Relaxed crystal structures

YBiHfO5 (P4mm), relaxed in r2SCAN+rVV10:
{"group": "P4mm", "cell": {"a": 3.897, "c": 8.829}, "sites": [["Y", "1a", 0, 0, 0], ["Bi", "1b", 0.5, 0.5, 0.2749], ["Hf", "1b", 0.5, 0.5, 0.7505], ["O", "1b", 0.5, 0.5, 0.5403], ["O", "2c", 0.5, 0, 0.1458], ["O", "2c", 0.5, 0, 0.8348]]}

YBiHfO5 (P21/c), relaxed in r2SCAN+rVV10:
{"group": "P2_1/c", "cell": {"a": 15.259, "b": 5.294, "c": 5.585, "beta": 94.3}, "sites": [["Hf", "4e", 0.0837, 0.0049, 0.2051], ["Y", "4e", 0.2319, 0.9795, 0.7858], ["Bi", "4e", 0.4021, -0.0164, 0.2594], ["O", "4e", 0.0397, 0.3262, 0.3631], ["O", "4e", 0.1335, 0.796, 0.4887], ["O", "4e", 0.2032, 0.3576, 0.6462], ["O", "4e", 0.3692, 0.3294, 0.4175], ["O", "4e", 0.3233, 0.7952, 0.5245]]}

YBiHfO5 (P21), no spin, relaxed in r2SCAN+rVV10:
{"group": "P2_1", "cell": {"a": 10.987, "b": 5.373, "c": 7.628, "beta": 85.28}, "sites": [["Hf", "2a", 0.2297, -0.0002, 0.8228], ["Hf", "2a", 0.2472, 0, 0.323], ["Y", "2a", 0.9231, 0.9275, 0.9093], ["Y", "2a", 0.8938, 0.9933, 0.3866], ["Bi", "2a", 0.606, 0.0038, 0.8778], ["Bi", "2a", 0.5719, 0.0666, 0.3851], ["O", "2a", 0.2123, 0.6606, 0.2173], ["O", "2a", 0.0638, 0.2088, 0.8198], ["O", "2a", 0.2359, 0.1485, 0.072], ["O", "2a", 0.1031, 0.7166, 0.8734], ["O", "2a", 0.3947, 0.8215, 0.8397], ["O", "2a", 0.2855, 0.3339, 0.7161], ["O", "2a", 0.4329, 0.8375, 0.2644], ["O", "2a", 0.2342, 0.8319, 0.5686], ["O", "2a", 0.3607, 0.296, 0.3619], ["O", "2a", 0.0821, 0.1893, 0.3896]]}

YBiHfO5 (P212121), relaxed in r2SCAN+rVV10:
{"group": "P2_12_12_1", "cell": {"a": 7.562, "b": 11.097, "c": 5.373}, "sites": [["Hf", "4a", 0.0788, 0.236, -0.0019], ["Y", "4a", 0.1494, 0.9163, 0.9217], ["Bi", "4a", 0.1214, 0.5979, 0.0092], ["O", "4a", 0.4526, 0.2257, 0.6777], ["O", "4a", 0.0834, 0.0598, 0.2046], ["O", "4a", 0.3216, 0.2596, 0.1704], ["O", "4a", 0.1205, 0.1063, 0.7176], ["O", "4a", 0.1011, 0.3939, 0.8167]]}

YBiHfO5 (P21/c), relaxed in r2SCAN+rVV10:
{"group": "P2_1/n", "cell": {"a": 11.241, "b": 7.528, "c": 5.368, "beta": 96.83}, "sites": [["Hf", "4e", 0.2292, 0.843, 0.2625], ["Y", "4e", 0.0864, 0.1046, 0.7808], ["Bi", "4e", 0.0983, 0.6261, 0.7534], ["O", "4e", 0.2295, 0.198, 0.5491], ["O", "4e", 0.068, 0.8499, 0.9928], ["O", "4e", 0.2607, 0.0814, 0.0721], ["O", "4e", 0.0944, 0.8774, 0.4839], ["O", "4e", 0.1199, 0.3808, -0.001]]}

YBiHfO5 (P21/c), relaxed in r2SCAN+rVV10:
{"group": "P2_1/n", "cell": {"a": 7.569, "b": 5.436, "c": 11.432, "beta": 110.85}, "sites": [["Hf", "2a", 0, 0, 0], ["Hf", "2b", 0.5, 0, 0], ["Y", "4e", 0.3294, 0.4387, 0.1831], ["Bi", "4e", 0.7949, 0.5005, 0.1373], ["O", "4e", 0.4771, 0.6784, 0.0869], ["O", "4e", 0.0397, 0.2155, 0.1568], ["O", "4e", 0.258, 0.1478, 1.0126], ["O", "4e", 0.1049, 0.725, 0.1362], ["O", "4e", 0.6236, 0.1822, 0.1799]]}

YBiHfO5 (P21/c), relaxed in r2SCAN+rVV10:
{"group": "P2_1/c", "cell": {"a": 7.619, "b": 5.339, "c": 11.537, "beta": 106.69}, "sites": [["Hf", "4e", 0.7419, -0.0057, 0.0172], ["Y", "4e", 0.0586, 0.4437, 0.1557], ["Bi", "4e", 0.5993, 0.4894, 0.169], ["O", "4e", 0.8159, 0.2086, 0.1877], ["O", "4e", 0.8242, 0.7198, 0.15], ["O", "4e", 0.2921, 0.1934, 0.1396], ["O", "4e", 0.9081, 0.2546, 0.9765], ["O", "4e", 0.521, 0.2322, 0.9827]]}

YBiHfO5 (P21/c), no spin, relaxed in r2SCAN+rVV10:
{"group": "P2_1/c", "cell": {"a": 8.495, "b": 5.306, "c": 10.579, "beta": 107.66}, "sites": [["Bi", "4e", 0.5128, 0.7681, 0.3954], ["Y", "4e", 0.1537, 0.3281, 0.2891], ["Hf", "4e", 0.1283, 0.7423, 0.0304], ["O", "4e", 0.297, 0.5434, 0.1701], ["O", "4e", 0.3845, 0.1129, 0.3974], ["O", "4e", 0.2982, 0.914, -0.0405], ["O", "4e", 0.0505, 1.0295, 0.1294], ["O", "4e", 0.9611, 0.5321, 0.1098]]}

YBiHfO5 (Pbca), relaxed in r2SCAN+rVV10:
{"group": "Pbca", "cell": {"a": 16.202, "b": 5.311, "c": 10.579}, "sites": [["Bi", "8c", 0.0063, 0.7655, 0.8934], ["Y", "8c", 0.8272, 0.3258, 0.871], ["Hf", "8c", 0.8139, 0.738, 0.6178], ["O", "8c", 0.8961, 0.5379, 0.7183], ["O", "8c", 0.9416, 0.1115, 0.9269], ["O", "8c", 0.9011, 0.9132, 0.5094], ["O", "8c", 0.777, 0.0258, 0.7358], ["O", "8c", 0.7669, 0.467, 0.4991]]}

YBiHfO5 (Pbca), relaxed in r2SCAN+rVV10:
{"group": "Pbca", "cell": {"a": 5.412, "b": 15.951, "c": 10.537}, "sites": [["Bi", "8c", 0.9634, 0.2459, 0.1438], ["Y", "8c", 0.039, 0.0699, 0.3657], ["Hf", "8c", 0.9621, 0.073, 0.8814], ["O", "8c", 0.2298, 0.0287, 1], ["O", "8c", 0.278, 0.9822, 0.2452], ["O", "8c", 0.7483, 0.1445, 0.9942], ["O", "8c", 0.2662, 0.1601, 0.2278], ["O", "8c", 0.1082, 0.182, 0.8103]]}

YBiHfO5 (Pna21), relaxed in r2SCAN+rVV10:
{"group": "Pna2_1", "cell": {"a": 7.462, "b": 11.225, "c": 5.302}, "sites": [["Hf", "4a", 0.863, 0.2438, 0], ["Y", "4a", 0.1162, 0.0722, 0.4489], ["Bi", "4a", 0.6199, 0.1009, 0.4926], ["O", "4a", 0.3127, 0.1689, 0.6823], ["O", "4a", 0.8383, 0.0818, 0.2272], ["O", "4a", 0.1151, 0.2317, 0.1516], ["O", "4a", 0.8989, 0.1027, 0.7459], ["O", "4a", 0.3984, 0.0746, 0.1828]]}

LaYHfO5 (P212121), no spin, relaxed in r2SCAN+rVV10:
{"group": "P2_12_12_1", "cell": {"a": 7.591, "b": 10.912, "c": 5.423}, "sites": [["Hf", "4a", 0.1023, 0.2446, 0.0085], ["Y", "4a", 0.1433, 0.93, 0.9204], ["La", "4a", 0.1333, 0.6131, 0.0062], ["O", "4a", 0.5215, 0.1913, 0.6614], ["O", "4a", 0.0885, 0.0756, 0.1973], ["O", "4a", 0.3547, 0.2498, 0.1517], ["O", "4a", 0.1499, 0.116, 0.7168], ["O", "4a", 0.1351, 0.4136, 0.8198]]}

LaYHfO5 (Pbca), no spin, relaxed in r2SCAN+rVV10:
{"group": "Pbca", "cell": {"a": 16.29, "b": 5.335, "c": 10.504}, "sites": [["La", "8c", 0.0053, 0.754, 0.8793], ["Y", "8c", 0.8272, 0.3233, 0.8868], ["Hf", "8c", 0.8133, 0.7466, 0.6353], ["O", "8c", 0.8982, 0.5552, 0.7391], ["O", "8c", 0.9453, 0.1251, 0.9041], ["O", "8c", 0.899, 0.9319, 0.5322], ["O", "8c", 0.7739, 0.0296, 0.7534], ["O", "8c", 0.7709, 0.4672, 0.5179]]}
